Relaxed structures from a DFT study of the reaction Et* → CH2=CH2* + H* (ligand's decomposition on a metal; following C2H6 → Et* + H) on bare Mo(110)

They can include metastable forms and reference structures, such as a clean host or a free molecule. Learned potentials proposed many of the starting structures, and made any amorphous part.

A slab (C2H5Mo64), relaxed in r2SCAN+rVV10 with the first 32 atoms held:
71
Lattice="10.8912 0 0 -3.6304 10.2683 0 0 0 22.5" pbc="T T F"
Mo 0.908 1.284 6
Mo 3.63 1.284 6
Mo 6.353 1.284 6
Mo 9.076 1.284 6
Mo 0 3.851 6
Mo 2.723 3.851 6
Mo 5.446 3.851 6
Mo 8.168 3.851 6
Mo -0.908 6.418 6
Mo 1.815 6.418 6
Mo 4.538 6.418 6
Mo 7.261 6.418 6
Mo -1.815 8.985 6
Mo 0.908 8.985 6
Mo 3.63 8.985 6
Mo 6.353 8.985 6
Mo 0 0 8.223
Mo 2.723 0 8.223
Mo 5.446 0 8.223
Mo 8.168 0 8.223
Mo -0.908 2.567 8.223
Mo 1.815 2.567 8.223
Mo 4.538 2.567 8.223
Mo 7.261 2.567 8.223
Mo -1.815 5.134 8.223
Mo 0.908 5.134 8.223
Mo 3.63 5.134 8.223
Mo 6.353 5.134 8.223
Mo -2.723 7.701 8.223
Mo 0 7.701 8.223
Mo 2.723 7.701 8.223
Mo 5.446 7.701 8.223
Mo 3.63 1.268 10.443
Mo 7.275 6.423 10.443
Mo 0.91 1.288 10.46
Mo 6.35 1.281 10.453
Mo 9.079 1.281 10.451
Mo 2.734 3.848 10.463
Mo -0.001 3.855 10.454
Mo 5.437 3.856 10.453
Mo 8.17 3.855 10.453
Mo -0.911 6.421 10.451
Mo 1.82 6.414 10.451
Mo 4.544 6.408 10.463
Mo -1.818 8.987 10.458
Mo 0.903 8.987 10.45
Mo 3.626 8.984 10.454
Mo 6.35 8.982 10.459
Mo 2.734 0.004 12.59
Mo 5.445 0.026 12.593
Mo 7.323 2.523 12.571
Mo -0.903 2.564 12.598
Mo 1.799 2.561 12.575
Mo 4.562 2.576 12.615
Mo 0.887 5.128 12.562
Mo 6.353 5.108 12.615
Mo 9.051 5.126 12.593
Mo -0.001 7.702 12.579
Mo 2.721 7.723 12.561
Mo 5.447 7.718 12.575
Mo 8.168 7.69 12.59
Mo -3.627 10.266 12.59
Mo 4.543 10.265 12.598
Mo 3.635 5.131 12.694
C 4.85 4.272 14.386
H 3.009 5.575 14.588
H 4.858 3.185 14.674
H 5.878 4.626 14.674
C 3.805 5.012 15.203
H 3.201 4.338 15.81
H 4.239 5.805 15.811

A slab (C2H5Mo64), relaxed in r2SCAN+rVV10 with the first 32 atoms held:
71
Lattice="10.8912 0 0 -3.6304 10.2683 0 0 0 22.5" pbc="T T F"
Mo 0.908 1.284 6
Mo 3.63 1.284 6
Mo 6.353 1.284 6
Mo 9.076 1.284 6
Mo 0 3.851 6
Mo 2.723 3.851 6
Mo 5.446 3.851 6
Mo 8.168 3.851 6
Mo -0.908 6.418 6
Mo 1.815 6.418 6
Mo 4.538 6.418 6
Mo 7.261 6.418 6
Mo -1.815 8.985 6
Mo 0.908 8.985 6
Mo 3.63 8.985 6
Mo 6.353 8.985 6
Mo 0 0 8.223
Mo 2.723 0 8.223
Mo 5.446 0 8.223
Mo 8.168 0 8.223
Mo -0.908 2.567 8.223
Mo 1.815 2.567 8.223
Mo 4.538 2.567 8.223
Mo 7.261 2.567 8.223
Mo -1.815 5.134 8.223
Mo 0.908 5.134 8.223
Mo 3.63 5.134 8.223
Mo 6.353 5.134 8.223
Mo -2.723 7.701 8.223
Mo 0 7.701 8.223
Mo 2.723 7.701 8.223
Mo 5.446 7.701 8.223
Mo 9.079 1.286 10.445
Mo -0.003 3.854 10.442
Mo 5.452 3.855 10.45
Mo 1.812 6.418 10.449
Mo -1.812 8.973 10.444
Mo 3.639 8.982 10.443
Mo 0.913 1.281 10.463
Mo 3.629 1.288 10.456
Mo 6.346 1.293 10.461
Mo 2.735 3.843 10.466
Mo 8.171 3.852 10.456
Mo -0.909 6.419 10.455
Mo 4.536 6.417 10.456
Mo 7.258 6.415 10.462
Mo 0.907 8.982 10.457
Mo 6.358 8.986 10.459
Mo 10.883 0.01 12.573
Mo -0.895 2.567 12.591
Mo 1.766 2.619 12.605
Mo 7.271 2.557 12.566
Mo -1.815 5.136 12.584
Mo 0.906 5.144 12.588
Mo 3.628 5.148 12.584
Mo 6.344 5.127 12.587
Mo -2.714 7.707 12.59
Mo 0.002 7.72 12.595
Mo 2.728 7.697 12.594
Mo 5.451 7.695 12.589
Mo 1.881 10.218 12.559
Mo -0.862 10.264 12.623
Mo 4.541 10.265 12.593
Mo 4.505 2.553 12.713
C 3.019 1.708 14.342
H 2.809 0.63 14.618
H 5.176 2.452 14.602
H 2.1 2.246 14.704
C 4.207 2.182 15.17
H 3.975 3.077 15.745
H 4.581 1.395 15.826

A slab (C2H5Mo64), relaxed in r2SCAN+rVV10 with the first 32 atoms held:
71
Lattice="10.8912 0 0 -3.6304 10.2683 0 0 0 22.5" pbc="T T F"
Mo 0.908 1.284 6
Mo 3.63 1.284 6
Mo 6.353 1.284 6
Mo 9.076 1.284 6
Mo 0 3.851 6
Mo 2.723 3.851 6
Mo 5.446 3.851 6
Mo 8.168 3.851 6
Mo -0.908 6.418 6
Mo 1.815 6.418 6
Mo 4.538 6.418 6
Mo 7.261 6.418 6
Mo -1.815 8.985 6
Mo 0.908 8.985 6
Mo 3.63 8.985 6
Mo 6.353 8.985 6
Mo 0 0 8.223
Mo 2.723 0 8.223
Mo 5.446 0 8.223
Mo 8.168 0 8.223
Mo -0.908 2.567 8.223
Mo 1.815 2.567 8.223
Mo 4.538 2.567 8.223
Mo 7.261 2.567 8.223
Mo -1.815 5.134 8.223
Mo 0.908 5.134 8.223
Mo 3.63 5.134 8.223
Mo 6.353 5.134 8.223
Mo -2.723 7.701 8.223
Mo 0 7.701 8.223
Mo 2.723 7.701 8.223
Mo 5.446 7.701 8.223
Mo 3.629 1.276 10.45
Mo 9.081 1.277 10.443
Mo -0.001 3.853 10.449
Mo 1.81 6.42 10.443
Mo 7.273 6.419 10.444
Mo 3.629 8.981 10.445
Mo 0.908 1.285 10.456
Mo 6.342 1.287 10.461
Mo 2.735 3.842 10.466
Mo 5.44 3.85 10.455
Mo 8.171 3.853 10.457
Mo -0.909 6.419 10.455
Mo 4.543 6.414 10.463
Mo -1.814 8.988 10.462
Mo 0.907 8.983 10.456
Mo 6.354 8.98 10.459
Mo 2.727 0.011 12.587
Mo 7.33 2.521 12.56
Mo -0.902 2.563 12.594
Mo 1.801 2.564 12.584
Mo 0.898 5.133 12.588
Mo 6.372 5.092 12.624
Mo 9.059 5.126 12.595
Mo 3.566 5.163 12.605
Mo -0.002 7.7 12.584
Mo 2.727 7.69 12.591
Mo 5.434 7.707 12.573
Mo 8.166 7.691 12.59
Mo -3.623 10.266 12.589
Mo 1.828 10.262 12.565
Mo 4.542 10.266 12.593
Mo 4.54 2.603 12.713
C 4.84 4.285 14.343
H 4.863 2.004 14.602
H 5.787 4.843 14.619
H 4.028 4.973 14.705
C 4.789 3.007 15.169
H 3.865 2.926 15.741
H 5.653 2.918 15.829

A slab (C2H5Mo64), relaxed in r2SCAN+rVV10 with the first 32 atoms held:
71
Lattice="10.8912 0 0 -3.6304 10.2683 0 0 0 22.5" pbc="T T F"
Mo 0.908 1.284 6
Mo 3.63 1.284 6
Mo 6.353 1.284 6
Mo 9.076 1.284 6
Mo 0 3.851 6
Mo 2.723 3.851 6
Mo 5.446 3.851 6
Mo 8.168 3.851 6
Mo -0.908 6.418 6
Mo 1.815 6.418 6
Mo 4.538 6.418 6
Mo 7.261 6.418 6
Mo -1.815 8.985 6
Mo 0.908 8.985 6
Mo 3.63 8.985 6
Mo 6.353 8.985 6
Mo 0 0 8.223
Mo 2.723 0 8.223
Mo 5.446 0 8.223
Mo 8.168 0 8.223
Mo -0.908 2.567 8.223
Mo 1.815 2.567 8.223
Mo 4.538 2.567 8.223
Mo 7.261 2.567 8.223
Mo -1.815 5.134 8.223
Mo 0.908 5.134 8.223
Mo 3.63 5.134 8.223
Mo 6.353 5.134 8.223
Mo -2.723 7.701 8.223
Mo 0 7.701 8.223
Mo 2.723 7.701 8.223
Mo 5.446 7.701 8.223
Mo 0.893 1.278 10.443
Mo -0.911 6.42 10.45
Mo 4.538 6.434 10.443
Mo 3.625 1.293 10.463
Mo 6.347 1.288 10.451
Mo 9.079 1.28 10.45
Mo -0.002 3.847 10.453
Mo 2.73 3.844 10.453
Mo 8.169 3.846 10.453
Mo 5.434 3.854 10.463
Mo 1.818 6.421 10.454
Mo 7.26 6.414 10.459
Mo -1.811 8.989 10.46
Mo 0.911 8.984 10.454
Mo 3.635 8.983 10.45
Mo 6.356 8.983 10.459
Mo 0 0.012 12.589
Mo 8.169 0.001 12.579
Mo -0.883 2.576 12.593
Mo 1.816 2.593 12.614
Mo 7.282 2.573 12.561
Mo 3.606 5.125 12.616
Mo 6.368 5.141 12.574
Mo 9.07 5.138 12.598
Mo 0.844 5.18 12.57
Mo -0.004 7.704 12.598
Mo 2.723 7.676 12.593
Mo 5.434 7.697 12.588
Mo 8.165 7.702 12.591
Mo 1.816 10.247 12.562
Mo -0.909 10.251 12.575
Mo 4.533 2.57 12.694
C 3.318 3.429 14.386
H 5.16 2.128 14.588
H 2.289 3.076 14.672
H 3.306 4.516 14.673
C 4.363 2.691 15.203
H 3.93 1.897 15.811
H 4.967 3.365 15.81

A slab (C2H5Mo64), relaxed in r2SCAN+rVV10 with the first 32 atoms held:
71
Lattice="10.8912 0 0 -3.6304 10.2683 0 0 0 22.5" pbc="T T F"
Mo 0.908 1.284 6
Mo 3.63 1.284 6
Mo 6.353 1.284 6
Mo 9.076 1.284 6
Mo 0 3.851 6
Mo 2.723 3.851 6
Mo 5.446 3.851 6
Mo 8.168 3.851 6
Mo -0.908 6.418 6
Mo 1.815 6.418 6
Mo 4.538 6.418 6
Mo 7.261 6.418 6
Mo -1.815 8.985 6
Mo 0.908 8.985 6
Mo 3.63 8.985 6
Mo 6.353 8.985 6
Mo 0 0 8.223
Mo 2.723 0 8.223
Mo 5.446 0 8.223
Mo 8.168 0 8.223
Mo -0.908 2.567 8.223
Mo 1.815 2.567 8.223
Mo 4.538 2.567 8.223
Mo 7.261 2.567 8.223
Mo -1.815 5.134 8.223
Mo 0.908 5.134 8.223
Mo 3.63 5.134 8.223
Mo 6.353 5.134 8.223
Mo -2.723 7.701 8.223
Mo 0 7.701 8.223
Mo 2.723 7.701 8.223
Mo 5.446 7.701 8.223
Mo 0.897 1.257 10.432
Mo 8.178 3.847 10.435
Mo 4.542 6.44 10.44
Mo 3.632 1.282 10.467
Mo 6.344 1.287 10.455
Mo 9.074 1.283 10.451
Mo 0.007 3.853 10.453
Mo 2.727 3.853 10.455
Mo 5.441 3.857 10.471
Mo -0.904 6.416 10.451
Mo 1.818 6.417 10.463
Mo 7.267 6.416 10.464
Mo -1.813 8.985 10.455
Mo 0.907 8.986 10.45
Mo 3.625 8.987 10.453
Mo 6.349 8.99 10.452
Mo 2.733 0.017 12.593
Mo 5.435 0.006 12.6
Mo 1.787 2.55 12.567
Mo 7.262 2.576 12.593
Mo 9.958 2.581 12.576
Mo -1.776 5.117 12.589
Mo 0.924 5.148 12.631
Mo 6.411 5.134 12.569
Mo -2.711 7.707 12.582
Mo -0.005 7.694 12.591
Mo 2.685 7.714 12.584
Mo 5.401 7.704 12.599
Mo 7.251 10.242 12.571
Mo 4.537 10.259 12.587
Mo 4.619 2.561 12.677
Mo 3.602 5.048 12.711
H 5.099 6.082 13.641
C 2.227 3.997 14.395
C 3.71 3.88 14.549
H 1.738 2.976 14.556
H 4.029 2.817 14.734
H 1.707 4.644 15.11
H 4.192 4.491 15.311

A slab (C2H5Mo64), relaxed in r2SCAN+rVV10 with the first 32 atoms held:
71
Lattice="10.8912 0 0 -3.6304 10.2683 0 0 0 22.5" pbc="T T F"
Mo 0.908 1.284 6
Mo 3.63 1.284 6
Mo 6.353 1.284 6
Mo 9.076 1.284 6
Mo 0 3.851 6
Mo 2.723 3.851 6
Mo 5.446 3.851 6
Mo 8.168 3.851 6
Mo -0.908 6.418 6
Mo 1.815 6.418 6
Mo 4.538 6.418 6
Mo 7.261 6.418 6
Mo -1.815 8.985 6
Mo 0.908 8.985 6
Mo 3.63 8.985 6
Mo 6.353 8.985 6
Mo 0 0 8.223
Mo 2.723 0 8.223
Mo 5.446 0 8.223
Mo 8.168 0 8.223
Mo -0.908 2.567 8.223
Mo 1.815 2.567 8.223
Mo 4.538 2.567 8.223
Mo 7.261 2.567 8.223
Mo -1.815 5.134 8.223
Mo 0.908 5.134 8.223
Mo 3.63 5.134 8.223
Mo 6.353 5.134 8.223
Mo -2.723 7.701 8.223
Mo 0 7.701 8.223
Mo 2.723 7.701 8.223
Mo 5.446 7.701 8.223
Mo 0.887 1.273 10.44
Mo 4.559 6.437 10.432
Mo 0.915 8.977 10.435
Mo 3.622 1.286 10.471
Mo 6.347 1.291 10.455
Mo 9.072 1.288 10.453
Mo 0.001 3.848 10.463
Mo 2.722 3.846 10.454
Mo 5.448 3.849 10.467
Mo 8.167 3.852 10.451
Mo -0.905 6.415 10.451
Mo 1.816 6.411 10.453
Mo 7.262 6.416 10.455
Mo -1.812 8.98 10.464
Mo 3.63 8.987 10.452
Mo 6.347 8.987 10.452
Mo 8.177 0.005 12.587
Mo 10.874 0.041 12.599
Mo 7.252 2.575 12.6
Mo 9.959 2.599 12.583
Mo -1.811 5.141 12.591
Mo 0.9 5.114 12.631
Mo 6.34 5.119 12.593
Mo 3.637 5.166 12.567
Mo 0.029 7.671 12.589
Mo 2.701 7.721 12.576
Mo 5.467 7.719 12.571
Mo 8.167 7.688 12.582
Mo -0.888 10.214 12.569
Mo 1.806 10.265 12.593
Mo 4.571 2.493 12.677
Mo 1.887 2.622 12.711
H 1.412 0.865 13.64
C 2.421 4.27 14.394
C 3.024 2.91 14.548
H 3.221 5.07 14.556
H 4.133 2.963 14.734
H 1.638 4.544 15.11
H 2.608 2.252 15.31

A slab (C2H5Mo64), relaxed in r2SCAN+rVV10 with the first 32 atoms held:
71
Lattice="10.8912 0 0 -3.6304 10.2683 0 0 0 22.5" pbc="T T F"
Mo 0.908 1.284 6
Mo 3.63 1.284 6
Mo 6.353 1.284 6
Mo 9.076 1.284 6
Mo 0 3.851 6
Mo 2.723 3.851 6
Mo 5.446 3.851 6
Mo 8.168 3.851 6
Mo -0.908 6.418 6
Mo 1.815 6.418 6
Mo 4.538 6.418 6
Mo 7.261 6.418 6
Mo -1.815 8.985 6
Mo 0.908 8.985 6
Mo 3.63 8.985 6
Mo 6.353 8.985 6
Mo 0 0 8.223
Mo 2.723 0 8.223
Mo 5.446 0 8.223
Mo 8.168 0 8.223
Mo -0.908 2.567 8.223
Mo 1.815 2.567 8.223
Mo 4.538 2.567 8.223
Mo 7.261 2.567 8.223
Mo -1.815 5.134 8.223
Mo 0.908 5.134 8.223
Mo 3.63 5.134 8.223
Mo 6.353 5.134 8.223
Mo -2.723 7.701 8.223
Mo 0 7.701 8.223
Mo 2.723 7.701 8.223
Mo 5.446 7.701 8.223
Mo 0.891 1.283 10.441
Mo 3.613 1.281 10.443
Mo 5.444 3.864 10.441
Mo 4.535 6.431 10.442
Mo 6.353 1.287 10.453
Mo 9.074 1.285 10.454
Mo 0.001 3.845 10.458
Mo 2.73 3.844 10.454
Mo 8.17 3.843 10.456
Mo -0.908 6.411 10.45
Mo 1.821 6.417 10.457
Mo 7.264 6.417 10.461
Mo -1.815 8.987 10.465
Mo 0.915 8.985 10.459
Mo 3.631 8.985 10.452
Mo 6.354 8.985 10.458
Mo 0 0.015 12.593
Mo 2.697 0.002 12.576
Mo -0.895 2.577 12.591
Mo 1.829 2.588 12.628
Mo 4.571 2.552 12.646
Mo 7.27 2.556 12.598
Mo -1.807 5.148 12.597
Mo 3.612 5.115 12.627
Mo 6.373 5.135 12.559
Mo 0.857 5.182 12.579
Mo 0.012 7.694 12.623
Mo 2.753 7.663 12.59
Mo 5.441 7.692 12.597
Mo 8.152 7.716 12.586
Mo 1.838 10.244 12.613
Mo 4.538 10.258 12.581
H 0.357 9.363 13.697
C 3.411 3.381 14.387
H 2.412 2.986 14.711
H 3.449 4.458 14.705
C 4.557 2.578 14.858
H 4.316 1.638 15.344
H 5.354 3.127 15.351

A slab (C2H5Mo64), relaxed in r2SCAN+rVV10 with the first 32 atoms held:
71
Lattice="10.8912 0 0 -3.6304 10.2683 0 0 0 22.5" pbc="T T F"
Mo 0.908 1.284 6
Mo 3.63 1.284 6
Mo 6.353 1.284 6
Mo 9.076 1.284 6
Mo 0 3.851 6
Mo 2.723 3.851 6
Mo 5.446 3.851 6
Mo 8.168 3.851 6
Mo -0.908 6.418 6
Mo 1.815 6.418 6
Mo 4.538 6.418 6
Mo 7.261 6.418 6
Mo -1.815 8.985 6
Mo 0.908 8.985 6
Mo 3.63 8.985 6
Mo 6.353 8.985 6
Mo 0 0 8.223
Mo 2.723 0 8.223
Mo 5.446 0 8.223
Mo 8.168 0 8.223
Mo -0.908 2.567 8.223
Mo 1.815 2.567 8.223
Mo 4.538 2.567 8.223
Mo 7.261 2.567 8.223
Mo -1.815 5.134 8.223
Mo 0.908 5.134 8.223
Mo 3.63 5.134 8.223
Mo 6.353 5.134 8.223
Mo -2.723 7.701 8.223
Mo 0 7.701 8.223
Mo 2.723 7.701 8.223
Mo 5.446 7.701 8.223
Mo 3.613 1.269 10.436
Mo 5.452 3.846 10.448
Mo -0.005 3.853 10.447
Mo 7.281 6.437 10.434
Mo 3.634 8.98 10.44
Mo 0.906 1.289 10.457
Mo 6.347 1.288 10.469
Mo 9.071 1.293 10.454
Mo 2.72 3.847 10.459
Mo 8.171 3.849 10.466
Mo -0.905 6.415 10.456
Mo 1.816 6.414 10.453
Mo 4.539 6.409 10.456
Mo -1.811 8.981 10.457
Mo 0.912 8.976 10.459
Mo 6.354 8.986 10.453
Mo 0 0.006 12.577
Mo 2.756 0.011 12.6
Mo 1.798 2.587 12.595
Mo 9.979 2.572 12.597
Mo 0.924 5.129 12.588
Mo 3.614 5.125 12.627
Mo 6.356 5.149 12.572
Mo 9.064 5.12 12.592
Mo -2.7 7.709 12.575
Mo -0.004 7.704 12.589
Mo 2.754 7.67 12.596
Mo 5.426 7.716 12.579
Mo 1.853 10.216 12.563
Mo 4.547 10.261 12.596
Mo 7.287 2.486 12.674
Mo 4.598 2.609 12.685
H 3.098 1.684 13.695
C 5.128 4.212 14.381
C 5.708 2.836 14.544
H 5.94 4.995 14.562
H 6.816 2.876 14.739
H 4.335 4.494 15.083
H 5.283 2.191 15.312
